Relaxed structures from a DFT study of Ge on B's site in Al7BN8 (Cm)

They can include metastable forms and reference structures, such as a clean host or a free molecule. Learned potentials proposed many of the starting structures, and made any amorphous part.

A periodic cell (Al42B5GeN48, charge -1), relaxed in HSE06:
96
Lattice="9.7657 0 0.0055 4.8829 -9.1373 0.0027 -0.0177 0 -10.5579" pbc="T T T"
Al 4.91 -9.118 -10.533
Al 9.913 -9.121 -10.53
Al 5.011 -6.061 -10.521
Al 9.777 -6.05 -10.543
N 12.903 -6.048 -10.514
Al 4.821 -3.015 -10.491
N 8.057 -3.036 -10.528
Al 9.933 -3.039 -10.54
N 3.139 -0.012 -10.491
Al 7.379 -7.59 -9.675
N 10.386 -7.564 -9.654
Al 12.257 -7.554 -9.651
Al 2.538 -1.616 -9.706
N 5.606 -1.503 -9.702
Al 7.434 -1.528 -9.666
N 5.492 -7.611 -9.611
N 10.413 -4.567 -9.613
Al 2.556 -4.513 -9.589
N 5.504 -4.531 -9.622
Al 7.378 -4.501 -9.62
N 10.409 -1.489 -9.609
N 3.491 -2.562 -8.437
Al 9.863 -7.599 -7.874
Al 4.847 -7.522 -7.852
N 7.976 -7.451 -7.893
Al 4.858 -4.497 -7.867
Al 5.027 -1.662 -7.949
N 12.712 -7.538 -7.788
Al 9.861 -4.553 -7.841
N 7.951 -4.369 -7.775
N 7.903 -1.655 -7.791
Al 9.797 -1.525 -7.845
N 2.972 -4.934 -7.719
Ge 2.486 -0.044 -7.088
N 5.408 -9.057 -6.975
B 12.188 -6.162 -6.991
N 10.561 -6.112 -6.977
N 5.511 -6.036 -6.994
Al 7.351 -5.965 -6.97
Al 2.531 -3.225 -7.041
N 5.796 -3.072 -6.971
B 7.364 -3.048 -6.987
N 10.46 -3.017 -6.991
N 5.436 -0.059 -7.017
Al 7.332 -0.036 -6.969
N 12.74 -6.125 -5.36
N 7.9 -3.029 -5.368
Al 4.869 -6.072 -5.27
N 3.139 -3.027 -5.297
Al 5.027 -3.037 -5.259
Al 9.786 -3.024 -5.271
Al 4.91 -9.101 -5.201
N 7.905 -9.08 -5.156
N 12.81 -9.133 -5.213
N 7.99 -6.068 -5.234
Al 9.87 -6.087 -5.241
Al 4.903 -0.001 -5.229
Al 2.504 -4.545 -4.396
N 10.386 -4.533 -4.364
N 10.373 -1.514 -4.352
N 5.476 -7.567 -4.325
N 10.37 -7.618 -4.328
Al 12.241 -7.63 -4.317
Al 7.36 -7.526 -4.276
N 5.5 -4.578 -4.342
Al 7.38 -4.57 -4.345
Al 2.495 -1.554 -4.341
N 5.504 -1.51 -4.329
Al 7.373 -1.501 -4.328
Al 9.845 -7.58 -2.55
Al 9.843 -4.562 -2.585
Al 4.964 -4.535 -2.563
N 3.047 -4.447 -2.578
Al 4.966 -1.536 -2.552
Al 9.846 -1.495 -2.566
N 12.81 -7.733 -2.481
Al 4.96 -7.604 -2.543
N 7.927 -7.442 -2.453
N 7.927 -4.677 -2.509
N 3.046 -1.647 -2.533
N 7.931 -1.373 -2.492
B 2.473 -3.059 -1.773
N 10.583 -3.035 -1.765
N 5.571 -9.124 -1.7
N 10.605 -9.116 -1.732
B 12.247 -9.112 -1.701
N 5.721 -6.071 -1.717
B 7.36 -6.062 -1.69
N 10.443 -6.061 -1.707
Al 12.284 -6.055 -1.684
N 5.552 -3.038 -1.677
Al 7.391 -3.031 -1.674
Al 2.528 -0.002 -1.684
N 2.956 -3.076 -0.323
N 12.801 -9.102 -0.123
N 7.886 -6.046 -0.13

A periodic cell (Al42B5GeN48, net moment 1 μB), relaxed in HSE06:
96
Lattice="9.7657 0 0.0055 4.8829 -9.1373 0.0027 -0.0177 0 -10.5579" pbc="T T T"
Al 0.009 0.001 -10.552
Al 5.014 -6.082 -10.539
N 12.908 -6.091 -10.534
Al 9.897 -3.055 -10.536
N 8.026 -3.046 -10.536
N 3.128 0.001 -10.516
Al 5.015 0.001 -10.54
Al 7.379 -7.576 -9.713
N 10.409 -7.587 -9.672
Al 12.269 -7.587 -9.667
Al 2.497 -1.561 -9.716
N 5.526 -1.549 -9.676
Al 7.386 -1.549 -9.67
N 5.494 -7.631 -9.627
Al 2.496 -4.615 -9.639
N 10.377 -4.596 -9.622
N 5.494 -4.541 -9.624
Al 7.379 -4.522 -9.635
N 10.377 -1.505 -9.625
N 8.041 -7.378 -7.978
N 3.162 -1.763 -7.983
Al 4.88 -7.569 -7.867
Al 9.908 -7.557 -7.894
Al 4.946 -4.581 -7.85
Al 5.027 -1.582 -7.897
Al 9.763 -1.567 -7.865
N 12.749 -7.492 -7.798
N 3.034 -4.788 -7.785
Al 9.83 -4.556 -7.848
N 7.918 -4.35 -7.781
N 7.865 -1.643 -7.802
N 5.459 -9.136 -7.001
N 5.543 -6.095 -6.991
N 10.612 -6.07 -6.991
B 12.22 -6.099 -6.999
Al 7.382 -5.969 -6.985
Al 2.5 -3.168 -6.989
N 5.731 -3.068 -6.994
B 7.338 -3.038 -6.999
N 10.426 -3.041 -6.989
Ge 2.537 0 -7.047
N 5.469 0 -7
Al 7.351 0.001 -6.972
N 12.758 -6.1 -5.389
N 7.876 -3.035 -5.393
Al 4.886 -6.094 -5.271
N 8.012 -6.09 -5.252
N 3.129 -3.046 -5.255
Al 5.014 -3.05 -5.252
Al 9.769 -3.042 -5.269
Al 4.934 -9.136 -5.207
Al 9.896 -6.087 -5.249
Al 4.929 0 -5.215
N 7.953 0 -5.229
N 3.045 0.001 -5.121
N 5.505 -4.596 -4.357
Al 7.387 -4.586 -4.363
Al 2.504 -4.55 -4.366
N 10.388 -4.54 -4.354
N 5.491 -7.593 -4.342
N 10.393 -7.615 -4.333
Al 12.261 -7.63 -4.338
Al 7.376 -7.544 -4.284
Al 2.493 -1.592 -4.286
N 5.511 -1.521 -4.336
Al 7.379 -1.506 -4.34
N 10.374 -1.543 -4.341
Al 4.964 -7.622 -2.559
Al 9.853 -7.592 -2.559
Al 4.969 -4.561 -2.58
Al 9.852 -4.576 -2.577
Al 4.97 -1.544 -2.562
Al 9.847 -1.514 -2.557
N 12.815 -7.749 -2.5
N 7.933 -7.448 -2.471
N 7.934 -4.686 -2.529
N 3.052 -4.45 -2.532
N 3.05 -1.685 -2.474
N 7.933 -1.388 -2.502
Al 7.407 -9.136 -1.696
N 10.604 -9.136 -1.736
B 12.241 -9.136 -1.714
N 5.722 -6.085 -1.734
B 7.364 -6.069 -1.714
N 10.447 -6.079 -1.709
Al 12.284 -6.089 -1.697
B 2.481 -3.068 -1.716
N 5.564 -3.056 -1.712
N 10.604 -3.05 -1.731
Al 7.401 -3.047 -1.7
N 0.685 0.001 -1.711
N 7.874 -6.046 -0.168
N 2.991 -3.09 -0.174
N 7.897 0.001 -0.132
Al 9.776 -6.083 0.001
Al 4.893 -3.054 -0.002

A periodic cell (Al42B5GeN48, charge +1), relaxed in DD-RSH-CAM:
96
Lattice="9.7657 0 0.0055 4.8829 -9.1373 0.0027 -0.0177 0 -10.5579" pbc="T T T"
Al 5.003 -6.085 -10.541
N 12.896 -6.094 -10.535
Al 9.885 -3.053 -10.539
N 8.013 -3.044 -10.538
N 3.119 0 -10.523
Al 5.004 -0.001 -10.541
Al 7.363 -7.605 -9.711
N 10.378 -7.586 -9.656
Al 12.249 -7.584 -9.669
Al 2.483 -4.617 -9.651
N 5.495 -1.552 -9.659
Al 7.366 -1.554 -9.672
Al 2.48 -1.534 -9.714
N 5.486 -7.635 -9.63
N 10.369 -4.593 -9.628
N 5.486 -4.544 -9.631
Al 7.366 -4.521 -9.648
N 10.369 -1.502 -9.628
Al 4.874 -7.566 -7.878
N 7.982 -7.583 -7.887
Al 9.91 -7.584 -7.877
Al 4.949 -4.59 -7.858
Al 9.832 -4.549 -7.855
N 3.1 -1.555 -7.89
Al 5.027 -1.555 -7.88
Al 9.757 -1.573 -7.876
N 12.748 -7.487 -7.8
N 3.032 -4.731 -7.799
N 7.915 -4.407 -7.796
N 7.865 -1.651 -7.804
N 5.539 -6.103 -6.996
N 10.591 -6.071 -7
B 12.21 -6.087 -6.992
Al 7.373 -6.015 -6.975
Al 2.491 -3.123 -6.978
N 5.708 -3.067 -7.003
B 7.326 -3.051 -6.995
N 10.422 -3.035 -6.993
N 0.629 0 -7.015
Ge 2.5 0 -7.011
N 5.488 0 -6.99
Al 7.353 0 -6.974
N 12.746 -6.094 -5.4
N 7.864 -3.045 -5.403
Al 4.877 -6.094 -5.275
N 8.009 -6.096 -5.254
N 3.126 -3.042 -5.257
Al 9.76 -3.044 -5.272
Al 9.893 -6.085 -5.246
Al 5.01 -3.053 -5.249
Al 0.052 0 -5.211
N 3.04 -0.001 -5.216
Al 4.944 0 -5.219
N 7.963 0 -5.241
N 5.491 -7.596 -4.351
N 5.497 -4.6 -4.359
Al 7.378 -4.595 -4.362
Al 2.495 -4.543 -4.364
N 10.38 -4.538 -4.356
N 10.385 -7.619 -4.336
Al 12.256 -7.633 -4.346
Al 7.371 -7.543 -4.295
Al 2.488 -1.595 -4.297
N 5.503 -1.519 -4.34
Al 7.374 -1.506 -4.348
N 10.374 -1.542 -4.349
Al 4.958 -7.625 -2.564
Al 9.851 -7.595 -2.559
Al 4.964 -4.56 -2.579
Al 9.847 -4.579 -2.577
Al 4.968 -1.543 -2.563
Al 9.841 -1.513 -2.562
N 12.81 -7.744 -2.51
N 7.93 -7.472 -2.486
N 7.928 -4.695 -2.523
N 3.045 -4.443 -2.526
N 3.047 -1.666 -2.489
N 7.928 -1.394 -2.512
N 5.717 -6.09 -1.734
B 7.348 -6.076 -1.714
N 10.439 -6.082 -1.711
Al 12.275 -6.089 -1.7
B 2.465 -3.062 -1.717
N 5.556 -3.055 -1.714
Al 7.393 -3.049 -1.703
N 10.6 -3.047 -1.731
N 0.673 0 -1.712
Al 2.509 0 -1.698
N 5.714 0 -1.735
B 7.346 0 -1.72
N 7.872 -6.066 -0.138
N 2.989 -3.072 -0.141
N 7.876 0 -0.127
Al 9.773 -6.081 -0.005
Al 4.89 -3.057 -0.008
Al 0.005 0 -0.002

A periodic cell (Al42B5GeN48, charge -1), relaxed in DD-RSH-CAM:
96
Lattice="9.7657 0 0.0055 4.8829 -9.1373 0.0027 -0.0177 0 -10.5579" pbc="T T T"
Al 4.91 -9.119 -10.533
Al 9.913 -9.122 -10.53
Al 5.008 -6.063 -10.521
Al 9.777 -6.052 -10.544
N 12.901 -6.051 -10.515
Al 4.822 -3.016 -10.492
N 8.053 -3.036 -10.528
Al 9.928 -3.04 -10.539
N 3.137 -0.013 -10.492
Al 7.379 -7.592 -9.672
N 10.386 -7.566 -9.654
Al 12.255 -7.555 -9.651
Al 2.541 -1.62 -9.704
N 5.605 -1.504 -9.703
Al 7.431 -1.529 -9.668
N 5.492 -7.612 -9.611
N 10.411 -4.567 -9.614
Al 2.553 -4.515 -9.591
N 5.503 -4.533 -9.624
Al 7.376 -4.502 -9.622
N 10.409 -1.492 -9.61
N 3.493 -2.56 -8.436
Al 5.028 -1.665 -7.951
Al 9.863 -7.598 -7.874
Al 4.845 -7.522 -7.851
N 7.975 -7.45 -7.89
Al 4.86 -4.497 -7.868
N 12.713 -7.537 -7.79
Al 9.86 -4.551 -7.842
N 7.95 -4.369 -7.777
N 7.906 -1.651 -7.792
Al 9.8 -1.524 -7.845
N 2.972 -4.93 -7.721
Ge 2.479 -0.03 -7.078
N 5.407 -9.054 -6.972
B 12.188 -6.157 -6.994
N 10.56 -6.111 -6.978
N 5.512 -6.037 -6.994
Al 7.352 -5.962 -6.971
Al 2.534 -3.223 -7.045
N 5.795 -3.072 -6.971
B 7.363 -3.047 -6.988
N 10.461 -3.019 -6.992
N 5.44 -0.058 -7.017
Al 7.335 -0.034 -6.969
N 12.742 -6.124 -5.359
N 7.902 -3.029 -5.366
Al 4.869 -6.072 -5.27
N 3.138 -3.028 -5.297
Al 5.027 -3.038 -5.258
Al 9.787 -3.024 -5.271
Al 4.907 -9.101 -5.2
N 7.907 -9.077 -5.155
N 12.808 -9.133 -5.212
N 7.989 -6.068 -5.234
Al 9.87 -6.086 -5.242
Al 4.904 -0.001 -5.229
Al 2.504 -4.545 -4.395
N 10.387 -4.533 -4.364
N 10.374 -1.513 -4.353
N 5.478 -7.568 -4.325
N 10.371 -7.617 -4.329
Al 12.24 -7.629 -4.32
Al 7.362 -7.526 -4.275
N 5.502 -4.577 -4.343
Al 7.381 -4.57 -4.345
Al 2.496 -1.553 -4.341
N 5.504 -1.511 -4.33
Al 7.372 -1.501 -4.33
Al 9.847 -7.579 -2.551
Al 9.845 -4.563 -2.584
Al 4.965 -4.536 -2.564
N 3.047 -4.449 -2.577
Al 4.966 -1.537 -2.553
Al 9.847 -1.496 -2.566
N 12.811 -7.731 -2.484
Al 4.961 -7.605 -2.544
N 7.928 -7.444 -2.454
N 7.928 -4.675 -2.51
N 3.047 -1.646 -2.534
N 7.932 -1.376 -2.495
B 2.474 -3.059 -1.768
N 10.581 -3.035 -1.763
N 5.571 -9.125 -1.7
N 10.603 -9.116 -1.731
B 12.247 -9.112 -1.701
N 5.718 -6.072 -1.715
B 7.359 -6.063 -1.688
N 10.444 -6.062 -1.706
Al 12.283 -6.056 -1.684
N 5.553 -3.039 -1.679
Al 7.39 -3.032 -1.674
Al 2.527 -0.003 -1.684
N 2.958 -3.076 -0.319
N 12.802 -9.103 -0.12
N 7.887 -6.049 -0.127

A periodic cell (Al42B5GeN48, net moment 1 μB), relaxed in DD-RSH-CAM:
96
Lattice="9.7657 0 0.0055 4.8829 -9.1373 0.0027 -0.0177 0 -10.5579" pbc="T T T"
Al 0.003 0 -10.552
Al 5.005 -6.084 -10.537
N 12.9 -6.092 -10.534
Al 9.887 -3.055 -10.534
N 8.017 -3.046 -10.537
N 3.121 0 -10.513
Al 5.008 0 -10.538
Al 7.373 -7.577 -9.706
N 10.402 -7.589 -9.672
Al 12.26 -7.587 -9.668
Al 2.49 -1.56 -9.708
Al 7.376 -1.552 -9.671
N 5.518 -1.549 -9.675
N 5.486 -7.631 -9.625
Al 2.484 -4.617 -9.641
N 10.366 -4.596 -9.623
N 5.483 -4.542 -9.625
Al 7.368 -4.522 -9.638
N 10.369 -1.507 -9.622
N 8.04 -7.363 -7.976
N 3.158 -1.773 -7.976
Al 4.872 -7.569 -7.865
Al 9.901 -7.554 -7.895
Al 4.938 -4.582 -7.85
Al 5.019 -1.584 -7.897
Al 9.755 -1.569 -7.862
N 12.743 -7.496 -7.8
N 3.025 -4.789 -7.787
Al 9.821 -4.557 -7.847
N 7.908 -4.349 -7.782
N 7.858 -1.642 -7.803
Ge 2.517 -0.001 -7.061
N 5.536 -6.095 -6.99
N 10.606 -6.07 -6.99
B 12.213 -6.099 -7
Al 7.375 -5.965 -6.985
Al 2.493 -3.173 -6.987
N 5.723 -3.069 -6.994
B 7.331 -3.04 -7.003
N 10.419 -3.043 -6.988
N 0.565 0 -6.998
N 5.464 0 -7.006
Al 7.344 -0.001 -6.971
N 12.753 -6.102 -5.386
N 7.87 -3.036 -5.389
Al 4.88 -6.095 -5.271
N 8.004 -6.089 -5.252
Al 5.006 -3.051 -5.253
N 3.121 -3.05 -5.254
Al 9.763 -3.044 -5.268
Al 9.888 -6.088 -5.25
Al 0.04 0 -5.208
N 3.034 -0.001 -5.16
Al 4.922 -0.001 -5.223
N 7.944 -0.001 -5.228
Al 2.496 -4.551 -4.364
N 5.498 -4.596 -4.356
Al 7.379 -4.587 -4.362
N 10.381 -4.542 -4.354
N 5.484 -7.595 -4.343
N 10.381 -7.618 -4.336
Al 12.249 -7.633 -4.341
Al 7.368 -7.549 -4.293
Al 2.486 -1.59 -4.295
N 5.499 -1.52 -4.338
Al 7.367 -1.506 -4.343
N 10.367 -1.543 -4.34
Al 4.957 -7.624 -2.56
Al 9.845 -7.593 -2.561
Al 4.962 -4.561 -2.58
Al 9.844 -4.577 -2.577
Al 4.962 -1.545 -2.563
Al 9.84 -1.514 -2.557
N 12.807 -7.747 -2.503
N 7.925 -7.458 -2.48
N 7.927 -4.685 -2.529
N 3.045 -4.453 -2.532
N 3.042 -1.68 -2.482
N 7.925 -1.391 -2.505
N 5.712 -6.087 -1.733
B 7.355 -6.073 -1.711
N 10.438 -6.081 -1.712
Al 12.274 -6.09 -1.696
B 2.472 -3.065 -1.713
N 5.555 -3.057 -1.714
N 10.595 -3.05 -1.73
Al 7.391 -3.049 -1.699
N 0.676 0 -1.711
Al 2.513 0 -1.693
N 5.712 0 -1.738
B 7.351 -0.001 -1.716
N 7.868 -6.051 -0.169
N 2.985 -3.087 -0.171
N 7.891 -0.001 -0.129
Al 9.77 -6.086 -0.001
Al 4.887 -3.053 -0.003
